Relaxed structures from a DFT study of the reaction O-H* + AlHMe2 → O-AlMe2* + H2 (first ligand exchange) on α-cristobalite SiO2(101) with 4.9 single silanols per nm²

They can include metastable forms, forms that only their symmetry keeps from distorting, and reference structures, such as a clean host or a free molecule. Many lattices were held, and may come from another functional. Learned potentials proposed many of the starting structures, and made any amorphous part.

A slab (1 Al, 2 C, 21 H, 64 O and 32 Si atoms), relaxed in r2SCAN+rVV10 with the first 40 atoms held:
120
Lattice="12.8567 0 0 -2.0524 12.6918 0 0 0 25" pbc="T T F"
H 7.08 2.814 6
H 3.353 5.987 6
H -0.375 9.16 6
H 8.755 12.333 6
H 1.73 0.184 6.474
H 10.859 3.357 6.474
H 7.132 6.53 6.474
H 3.405 9.703 6.474
O 5.86 1.102 7.332
O 2.133 4.275 7.332
O 11.262 7.448 7.332
O 7.535 10.621 7.332
Si 6.589 2.542 7.355
Si 2.862 5.715 7.355
Si -0.866 8.888 7.355
Si 8.264 12.061 7.355
Si 2.254 0.295 7.843
O 9.267 0.518 7.774
Si 11.383 3.467 7.843
O 5.539 3.691 7.774
Si 7.656 6.64 7.843
O 1.812 6.864 7.774
Si 3.929 9.813 7.843
O 10.941 10.037 7.774
O 0 2.816 7.898
O 9.129 5.989 7.898
O 5.402 9.162 7.898
O 1.675 12.335 7.898
Si 5.232 0.017 8.345
O 2.383 1.84 8.29
Si 1.505 3.19 8.345
O 11.512 5.013 8.29
Si 10.634 6.363 8.345
O 7.785 8.186 8.29
Si 6.907 9.536 8.345
O 4.058 11.358 8.29
O 7.806 2.577 8.414
O 4.078 5.75 8.414
O 0.351 8.923 8.414
O 9.481 12.096 8.414
Si 1.645 8.064 8.848
Si 9.105 1.718 8.857
O 10.408 2.673 8.867
Si 5.378 4.896 8.858
O 6.683 5.847 8.866
O 2.956 9.013 8.868
Si 10.784 11.238 8.854
O -0.775 12.199 8.862
O 5.239 0.665 9.825
O 1.529 3.839 9.818
O 10.644 7.001 9.826
O 6.969 10.153 9.832
O 1.395 7.47 10.327
O 8.909 1.149 10.364
O 5.178 4.37 10.376
O 10.618 10.661 10.351
O 0.048 2.173 11.209
Si 0.838 3.587 11.247
O 5.498 8.479 11.235
O 1.742 11.669 11.216
Si 4.557 0.399 11.263
O 9.209 5.326 11.25
Si 9.981 6.755 11.272
Si 6.309 9.882 11.27
O 3.562 1.61 11.639
O -0.181 4.793 11.576
O 8.96 7.958 11.615
O 5.268 11.093 11.559
Si 9.384 1.347 11.903
Si 5.633 4.556 11.921
Si 1.892 7.677 11.85
Si 11.094 10.885 11.888
O 3.365 7.026 12.016
O 7.109 3.955 12.15
O 10.86 0.757 12.151
O 2.051 9.233 12.223
O -0.299 10.273 12.161
O -1.659 12.459 12.242
O 9.453 2.905 12.311
Si 4.873 7.483 12.347
O 5.756 0.409 12.369
Si 12.414 1.137 12.365
O 1.993 3.602 12.377
Si 8.66 4.311 12.397
O 5.721 6.109 12.383
O 11.146 6.777 12.392
O 7.426 9.901 12.433
Si 1.26 10.644 12.403
Si -0.402 5.899 12.744
Si 5.017 12.231 12.665
O 8.342 0.508 12.841
Si 3.31 2.751 12.767
O 4.592 3.736 12.849
O 0.875 6.891 12.835
Si 8.791 9.077 12.786
O 10.014 10.13 12.819
O 4.984 8.347 13.736
O -0.203 1.842 13.816
O 1.633 11.309 13.798
O 8.863 5.012 13.852
O -0.744 5.154 14.15
H 4.985 10.466 14.077
O 4.622 11.375 14.061
H 0.7 1.78 14.163
O 2.916 2.101 14.2
H 9.77 5.044 14.188
O 8.681 8.384 14.239
H -0.415 4.254 14.27
H 8.482 7.442 14.275
H 4.512 8.045 14.52
H 3.526 1.497 14.643
Al 2.877 11.36 15.027
H 5.382 1.226 15.342
H 2.695 8.813 15.365
C 5.029 0.389 15.961
C 3.037 9.654 15.983
H 4.09 0.696 16.439
H 4.047 9.431 16.351
H 5.756 0.318 16.779
H 2.393 9.645 16.87

A slab (1 Al, 2 C, 21 H, 64 O and 32 Si atoms), relaxed in r2SCAN+rVV10 with the first 40 atoms held:
120
Lattice="12.8567 0 0 -2.0524 12.6918 0 0 0 25" pbc="T T F"
H 7.08 2.814 6
H 3.353 5.987 6
H -0.375 9.16 6
H 8.755 12.333 6
H 1.73 0.184 6.474
H 10.859 3.357 6.474
H 7.132 6.53 6.474
H 3.405 9.703 6.474
O 5.86 1.102 7.332
O 2.133 4.275 7.332
O 11.262 7.448 7.332
O 7.535 10.621 7.332
Si 6.589 2.542 7.355
Si 2.862 5.715 7.355
Si -0.866 8.888 7.355
Si 8.264 12.061 7.355
Si 2.254 0.294 7.843
O 9.266 0.518 7.774
Si 11.383 3.467 7.843
O 5.539 3.691 7.774
Si 7.656 6.64 7.843
O 1.812 6.864 7.774
Si 3.929 9.813 7.843
O 10.942 10.037 7.774
O 0 2.816 7.898
O 9.129 5.989 7.898
O 5.402 9.162 7.898
O 1.675 12.335 7.898
Si 5.232 0.017 8.345
O 2.383 1.84 8.29
Si 1.505 3.19 8.345
O 11.512 5.013 8.29
Si 10.634 6.363 8.345
O 7.785 8.186 8.29
Si 6.907 9.536 8.345
O 4.058 11.358 8.29
O 7.806 2.577 8.414
O 4.078 5.75 8.414
O 0.351 8.923 8.414
O 9.48 12.096 8.414
Si 1.65 8.063 8.848
Si 9.105 1.718 8.862
O 10.409 2.673 8.864
Si 5.379 4.891 8.852
O 6.679 5.849 8.865
O 2.95 9.023 8.869
Si 10.783 11.24 8.852
O -0.771 12.195 8.868
O 5.208 0.672 9.816
O 1.528 3.857 9.81
O 10.662 7.018 9.818
O 6.92 10.17 9.827
O 5.193 4.302 10.345
O 1.436 7.472 10.336
O 8.925 1.161 10.37
O 10.629 10.667 10.359
O 0.09 2.187 11.225
Si 0.846 3.62 11.244
O 9.193 5.371 11.23
Si 4.614 0.508 11.3
Si 9.978 6.788 11.256
O 5.426 8.602 11.315
Si 6.248 9.999 11.285
O 1.801 11.758 11.39
O 3.568 1.693 11.635
O -0.19 4.816 11.566
O 8.971 8.005 11.58
O 5.278 11.253 11.569
Si 9.398 1.382 11.911
Si 5.676 4.567 11.871
Si 1.933 7.663 11.863
Si 11.069 10.899 11.9
O 10.882 0.787 12.149
O 7.138 3.946 12.143
O 3.399 7.046 12.082
O 5.809 6.144 12.176
O 2.059 9.244 12.212
O -0.305 10.303 12.207
O 9.519 2.956 12.268
O -1.66 12.464 12.269
O 5.819 0.586 12.355
Si 12.427 1.162 12.377
O 2.003 3.678 12.37
Si 8.684 4.332 12.376
O 11.139 6.81 12.386
Si 4.928 7.484 12.382
O 7.431 9.993 12.392
Si 1.26 10.619 12.375
Si -0.409 5.924 12.731
Si 8.74 9.113 12.746
Si 3.331 2.844 12.76
O 4.613 3.824 12.843
O 0.872 6.914 12.828
O 10.02 10.111 12.839
Si 5.024 12.321 12.779
O 8.376 0.601 12.885
O -0.176 1.858 13.83
O 8.908 5.04 13.829
O 5.025 8.032 13.897
O 1.576 11.181 13.933
H 0.743 1.86 14.141
O -0.762 5.189 14.14
O 4.623 11.556 14.11
O 2.927 2.195 14.193
H 9.811 4.997 14.177
H 8.663 7.444 14.24
H 5.868 8.365 14.225
O 8.442 8.38 14.163
H -0.392 4.311 14.292
H 0.871 10.969 14.56
H 3.592 1.769 14.752
Al 3.243 11.407 15.16
H 5.2 1.289 15.438
H 3.096 8.863 15.507
C 4.843 0.425 16.019
C 3.044 9.745 16.152
H 3.781 0.557 16.261
H 2.098 9.698 16.707
H 3.836 9.629 16.901
H 5.364 0.506 16.981
